Relaxed structures from a DFT study of Sb on Si's site next to interstitial Cl in Si (Fd-3m)

They can include metastable forms and reference structures, such as a clean host or a free molecule. Learned potentials proposed many of the starting structures, and made any amorphous part.

A periodic cell (ClSbSi215), relaxed in HSE06:
217
Lattice="16.3327 0 0 0 0 16.3327 0 -16.3327 0" pbc="T T T"
Si 0.683 -15.646 0.686
Si 6.134 -15.648 0.699
Si 11.557 -15.648 0.701
Si 3.404 -12.933 0.68
Si 8.852 -12.925 0.684
Si 14.291 -12.915 0.696
Si 0.687 -10.201 0.682
Si 6.129 -10.208 0.675
Si 11.573 -10.201 0.682
Si 3.413 -7.492 0.664
Si 8.853 -7.484 0.675
Si 14.294 -7.477 0.677
Si 0.684 -4.772 0.681
Si 6.137 -4.769 0.664
Si 11.574 -4.765 0.682
Si 3.41 -2.04 0.679
Si 8.824 -2.045 0.714
Si 14.289 -2.04 0.681
Si 4.759 -14.289 2.045
Si 15.654 -14.286 2.047
Si 2.041 -11.574 2.04
Si 7.488 -11.566 2.04
Si 15.648 -8.865 2.018
Si 4.77 -8.849 2.034
Si 10.211 -8.843 2.04
Si 2.051 -6.14 2.023
Si 7.496 -6.124 2.035
Si 12.93 -6.123 2.039
Si 4.783 -3.407 2.022
Si 10.22 -3.4 2.046
Si 15.655 -3.405 2.035
Si 2.047 -0.68 2.038
Si 12.933 -0.677 2.046
Si 10.208 -14.283 2.055
Si 12.928 -11.561 2.052
Si 7.489 -0.676 2.056
Si 0.696 -7.537 3.346
Si 3.4 -15.653 3.407
Si 8.855 -15.652 3.407
Si 14.297 -15.651 3.407
Si 0.681 -12.931 3.411
Si 6.128 -12.933 3.396
Si 11.575 -12.928 3.413
Si 3.413 -10.219 3.391
Si 8.853 -10.208 3.399
Si 14.294 -10.206 3.406
Si 6.138 -7.491 3.392
Si 11.575 -7.483 3.4
Si 3.429 -4.781 3.368
Si 8.862 -4.766 3.398
Si 14.296 -4.767 3.394
Si 6.146 -2.052 3.385
Si 0.69 -2.049 3.392
Si 11.582 -2.042 3.411
Si 2.051 -8.861 4.743
Si 15.649 -6.213 4.67
Si 2.068 -3.428 4.718
Si 4.806 -0.682 4.72
Si 2.033 -14.298 4.779
Si 7.492 -14.287 4.752
Si 12.937 -14.294 4.774
Si 4.77 -11.575 4.757
Si 10.211 -11.567 4.766
Si 15.648 -11.573 4.771
Si 7.496 -8.848 4.76
Si 12.93 -8.844 4.761
Si 4.779 -6.133 4.751
Si 10.221 -6.121 4.762
Si 7.504 -3.404 4.755
Si 12.951 -3.399 4.774
Si 10.216 -0.677 4.764
Si 15.661 -0.69 4.756
Si 0.734 -4.918 5.965
Si 3.48 -2.072 6.046
Si 0.67 -15.67 6.141
Si 6.145 -15.657 6.107
Si 11.58 -15.662 6.129
Si 3.406 -12.931 6.121
Si 8.847 -12.933 6.115
Si 14.297 -12.94 6.144
Si 0.684 -10.203 6.111
Si 6.137 -10.219 6.114
Si 11.574 -10.202 6.118
Si 3.429 -7.515 6.103
Si 8.862 -7.486 6.117
Si 14.296 -7.489 6.116
Si 6.151 -4.776 6.107
Si 11.582 -4.758 6.125
Si 14.336 -2.056 6.137
Si 8.86 -2.042 6.121
Si 15.732 -3.598 7.285
Si 2.156 -0.691 7.379
Si 4.794 -14.285 7.462
Si 10.203 -14.287 7.474
Si 15.638 -14.309 7.529
Si 2.048 -11.553 7.471
Si 7.498 -11.567 7.481
Si 12.923 -11.559 7.484
Si 4.783 -8.862 7.476
Si 10.22 -8.837 7.483
Si 15.655 -8.849 7.478
Si 2.068 -6.166 7.455
Si 7.504 -6.128 7.479
Si 12.951 -6.11 7.485
Si 4.798 -3.417 7.466
Si 10.221 -3.397 7.487
Si 7.501 -0.678 7.479
Si 12.942 -0.679 7.495
Si 1.058 -2.436 8.447
Si 3.457 -15.671 8.808
Si 8.853 -15.646 8.845
Si 0.669 -12.893 8.828
Si 6.137 -12.923 8.844
Si 11.461 -12.827 8.822
Si 3.41 -10.204 8.843
Si 8.825 -10.169 8.838
Si 14.289 -10.202 8.843
Si 0.69 -7.491 8.835
Si 6.146 -7.499 8.832
Si 11.582 -7.473 8.842
Si 3.481 -4.839 8.811
Si 8.86 -4.762 8.841
Si 14.336 -4.746 8.828
Si 6.145 -2.048 8.835
Si 14.099 -15.493 8.862
Si 11.571 -2.03 8.853
Cl 15.765 -1.536 9.354
Si 2.169 -14.181 10.09
Si 7.496 -14.281 10.206
Si 12.775 -14.141 10.209
Si 15.643 -11.553 10.222
Si 4.79 -11.545 10.204
Si 10.151 -11.503 10.214
Si 2.047 -8.845 10.203
Si 7.489 -8.827 10.207
Si 12.933 -8.837 10.206
Si 4.806 -6.163 10.202
Si 10.215 -6.12 10.207
Si 15.662 -6.127 10.193
Si 2.157 -3.505 10.192
Si 7.501 -3.404 10.205
Si 12.942 -3.388 10.204
Si 4.797 -0.68 10.203
Si 10.209 -0.666 10.217
Si 14.57 -16.141 11.076
Si 0.67 -4.742 11.545
Si 3.457 -2.076 11.545
Sb 0.706 -15.621 11.595
Si 6.144 -15.647 11.569
Si 11.545 -15.625 11.591
Si 3.442 -12.895 11.576
Si 8.836 -12.908 11.574
Si 14.242 -12.89 11.567
Si 0.683 -10.197 11.57
Si 6.134 -10.184 11.568
Si 11.557 -10.182 11.568
Si 3.4 -7.477 11.563
Si 8.854 -7.477 11.564
Si 14.297 -7.476 11.565
Si 6.146 -4.777 11.559
Si 11.579 -4.755 11.554
Si 8.853 -2.038 11.57
Si 14.098 -2.022 11.724
Si 4.778 -14.289 12.927
Si 10.186 -14.271 12.945
Si 2.038 -11.561 12.931
Si 7.479 -11.553 12.935
Si 12.915 -11.528 12.941
Si 4.759 -8.838 12.927
Si 10.208 -8.829 12.933
Si 15.654 -8.837 12.93
Si 2.033 -6.104 12.918
Si 7.492 -6.131 12.929
Si 12.937 -6.109 12.922
Si 4.794 -3.422 12.931
Si 10.203 -3.409 12.929
Si 15.638 -3.354 12.906
Si 7.496 -0.678 12.935
Si 2.169 -0.793 13.035
Si 15.547 -14.164 13.052
Si 12.775 -0.674 13.075
Si 3.441 -15.64 14.321
Si 8.837 -15.642 14.308
Si 14.242 -15.649 14.326
Si 0.682 -12.871 14.345
Si 6.124 -12.919 14.297
Si 11.569 -12.918 14.298
Si 3.404 -10.203 14.284
Si 8.852 -10.199 14.291
Si 14.291 -10.188 14.301
Si 0.681 -7.472 14.285
Si 6.128 -7.487 14.283
Si 11.575 -7.47 14.288
Si 3.406 -4.762 14.285
Si 8.847 -4.768 14.283
Si 14.297 -4.739 14.276
Si 0.669 -2.055 14.323
Si 6.136 -2.04 14.293
Si 11.46 -2.061 14.39
Si 2.041 -8.843 15.642
Si 7.488 -8.843 15.65
Si 4.77 -6.127 15.641
Si 10.211 -6.118 15.649
Si 15.648 -6.112 15.643
Si 7.497 -3.403 15.65
Si 2.038 -14.286 15.655
Si 7.479 -14.281 15.663
Si 12.915 -14.275 15.688
Si 4.758 -11.564 15.652
Si 10.209 -11.56 15.656
Si 15.647 -11.534 15.682
Si 12.928 -8.831 15.655
Si 2.048 -3.413 15.663
Si 12.923 -3.4 15.657
Si 4.79 -0.68 15.671
Si 10.151 -0.669 15.714
Si 15.643 -0.662 15.663

A periodic cell (ClSbSi215, charge +1, net moment 1 μB), relaxed in HSE06:
217
Lattice="16.3327 0 0 0 0 16.3327 0 -16.3327 0" pbc="T T T"
Si 6.13 -15.646 0.681
Si 11.521 -15.624 0.707
Si 3.403 -12.925 0.681
Si 8.828 -12.911 0.686
Si 14.277 -12.903 0.693
Si 0.68 -10.201 0.68
Si 6.12 -10.203 0.679
Si 11.566 -10.197 0.682
Si 3.402 -7.49 0.68
Si 8.852 -7.487 0.679
Si 14.291 -7.478 0.678
Si 0.653 -4.758 0.687
Si 6.14 -4.774 0.679
Si 11.564 -4.758 0.685
Si 3.44 -2.028 0.693
Si 8.841 -2.04 0.686
Si 0.698 -15.565 0.767
Si 14.064 -1.968 0.908
Si 4.76 -14.291 2.038
Si 2.037 -11.566 2.041
Si 7.472 -11.559 2.047
Si 4.757 -8.849 2.043
Si 10.208 -8.841 2.045
Si 15.651 -8.84 2.039
Si 2.033 -6.119 2.04
Si 7.492 -6.131 2.045
Si 12.929 -6.118 2.04
Si 15.624 -3.353 2.048
Si 2.03 -0.695 2.048
Si 7.483 -0.678 2.045
Si 10.174 -14.264 2.06
Si 15.626 -14.237 2.098
Si 12.918 -11.551 2.054
Si 4.783 -3.408 2.05
Si 10.194 -3.402 2.051
Si 12.753 -0.617 2.216
Si 3.402 -15.657 3.395
Si 8.829 -15.644 3.415
Si 14.266 -15.628 3.445
Si 0.678 -12.903 3.429
Si 6.117 -12.927 3.403
Si 11.56 -12.919 3.411
Si 3.402 -10.21 3.4
Si 8.844 -10.203 3.403
Si 14.288 -10.196 3.405
Si 0.679 -7.485 3.4
Si 6.124 -7.49 3.396
Si 11.57 -7.481 3.401
Si 3.401 -4.762 3.397
Si 8.844 -4.771 3.406
Si 14.285 -4.752 3.399
Si 0.67 -2.037 3.42
Si 6.135 -2.044 3.409
Si 11.469 -2.052 3.5
Si 2.039 -14.294 4.759
Si 7.473 -14.283 4.769
Si 12.913 -14.266 4.793
Si 4.76 -11.567 4.761
Si 10.201 -11.561 4.77
Si 15.642 -11.56 4.768
Si 2.042 -8.847 4.754
Si 7.484 -8.845 4.762
Si 12.925 -8.841 4.764
Si 4.765 -6.128 4.752
Si 10.208 -6.126 4.763
Si 15.649 -6.12 4.755
Si 2.043 -3.403 4.763
Si 7.49 -3.406 4.766
Si 12.919 -3.401 4.774
Si 4.765 -0.683 4.759
Si 10.151 -0.666 4.82
Si 15.642 -0.672 4.775
Si 6.121 -15.653 6.124
Si 0.679 -15.647 6.126
Si 11.558 -15.646 6.14
Si 3.403 -12.932 6.115
Si 8.844 -12.928 6.127
Si 14.286 -12.915 6.139
Si 0.684 -10.218 6.101
Si 6.126 -10.21 6.12
Si 11.568 -10.204 6.127
Si 3.41 -7.492 6.11
Si 8.848 -7.488 6.122
Si 14.291 -7.484 6.116
Si 0.682 -4.768 6.117
Si 6.129 -4.772 6.113
Si 11.566 -4.77 6.126
Si 3.406 -2.042 6.119
Si 8.826 -2.048 6.148
Si 14.285 -2.041 6.129
Si 15.647 -8.883 7.443
Si 4.763 -14.287 7.477
Si 10.204 -14.284 7.496
Si 15.652 -14.285 7.484
Si 2.044 -11.566 7.467
Si 7.486 -11.568 7.485
Si 12.924 -11.562 7.496
Si 4.768 -8.849 7.478
Si 10.208 -8.846 7.486
Si 2.046 -6.137 7.465
Si 7.49 -6.127 7.48
Si 12.926 -6.129 7.479
Si 4.775 -3.407 7.467
Si 10.208 -3.406 7.484
Si 15.652 -3.409 7.477
Si 2.047 -0.679 7.476
Si 7.493 -0.674 7.482
Si 12.927 -0.678 7.488
Si 3.405 -15.647 8.834
Si 14.291 -15.648 8.843
Si 0.68 -12.913 8.829
Si 6.13 -12.937 8.84
Si 3.413 -10.22 8.833
Si 8.85 -10.21 8.844
Si 14.291 -10.206 8.846
Si 0.697 -7.558 8.772
Si 6.133 -7.492 8.837
Si 11.573 -7.489 8.845
Si 3.42 -4.778 8.82
Si 8.856 -4.771 8.842
Si 14.292 -4.775 8.832
Si 6.163 -2.056 8.809
Si 0.69 -2.05 8.827
Si 11.566 -2.045 8.84
Si 8.853 -15.654 8.853
Si 11.569 -12.93 8.854
Si 15.638 -6.244 10.09
Si 4.843 -0.66 10.127
Si 2.044 -14.265 10.184
Si 7.495 -14.288 10.206
Si 12.934 -14.293 10.213
Si 4.773 -11.576 10.197
Si 10.209 -11.569 10.209
Si 15.653 -11.567 10.204
Si 2.05 -8.867 10.189
Si 12.926 -8.852 10.208
Si 7.492 -8.849 10.202
Si 4.774 -6.132 10.197
Si 10.217 -6.127 10.204
Si 2.057 -3.417 10.172
Si 7.503 -3.406 10.198
Si 12.927 -3.408 10.196
Si 10.218 -0.683 10.212
Si 15.661 -0.687 10.184
Si 0.703 -4.938 11.393
Si 0.649 -15.605 11.524
Si 3.424 -7.515 11.548
Si 3.51 -2.034 11.46
Si 14.29 -2.033 11.544
Si 11.585 -15.661 11.578
Si 6.139 -15.648 11.564
Si 3.406 -12.925 11.565
Si 8.856 -12.934 11.566
Si 14.288 -12.924 11.569
Si 0.684 -10.209 11.561
Si 6.138 -10.221 11.557
Si 11.568 -10.209 11.566
Si 8.858 -7.49 11.56
Si 14.29 -7.497 11.562
Si 6.148 -4.776 11.552
Si 11.573 -4.763 11.569
Si 8.855 -2.043 11.566
Si 15.548 -3.672 12.65
Si 2.244 -0.479 12.724
Si 4.79 -14.265 12.923
Si 10.212 -14.294 12.931
Si 15.65 -14.268 12.947
Si 2.048 -11.562 12.924
Si 7.503 -11.567 12.925
Si 12.926 -11.563 12.933
Si 4.782 -8.867 12.92
Si 15.654 -8.851 12.923
Si 10.211 -8.849 12.927
Si 2.065 -6.162 12.907
Si 7.503 -6.134 12.924
Si 12.924 -6.132 12.93
Si 4.795 -3.415 12.916
Si 10.212 -3.403 12.93
Si 7.496 -0.679 12.924
Si 12.94 -0.69 12.96
Sb 1.442 -2.706 13.54
Si 3.451 -15.606 14.315
Si 8.845 -15.647 14.292
Si 14.186 -15.529 14.303
Si 0.68 -12.906 14.292
Si 6.142 -12.913 14.289
Si 11.524 -12.887 14.29
Si 3.41 -10.207 14.287
Si 8.858 -10.21 14.285
Si 14.289 -10.202 14.29
Si 0.69 -7.495 14.279
Si 6.188 -7.547 14.274
Si 11.565 -7.491 14.29
Si 3.556 -4.914 14.279
Si 8.854 -4.767 14.289
Si 14.273 -4.772 14.304
Si 6.144 -2.049 14.281
Si 11.556 -2.036 14.306
Cl 15.882 -2.029 15.132
Si 2.032 -14.271 15.648
Si 4.766 -11.567 15.649
Si 2.046 -8.849 15.648
Si 15.659 -6.131 15.638
Si 4.79 -0.685 15.643
Si 7.487 -14.283 15.652
Si 12.846 -14.21 15.683
Si 15.646 -11.557 15.657
Si 10.19 -11.548 15.662
Si 7.516 -8.875 15.656
Si 12.931 -8.841 15.652
Si 4.868 -6.231 15.665
Si 10.211 -6.124 15.652
Si 7.494 -3.409 15.652
Si 12.919 -3.365 15.683
Si 10.196 -0.671 15.663
Si 2.294 -3.631 15.766
Si 15.223 -0.272 16.085
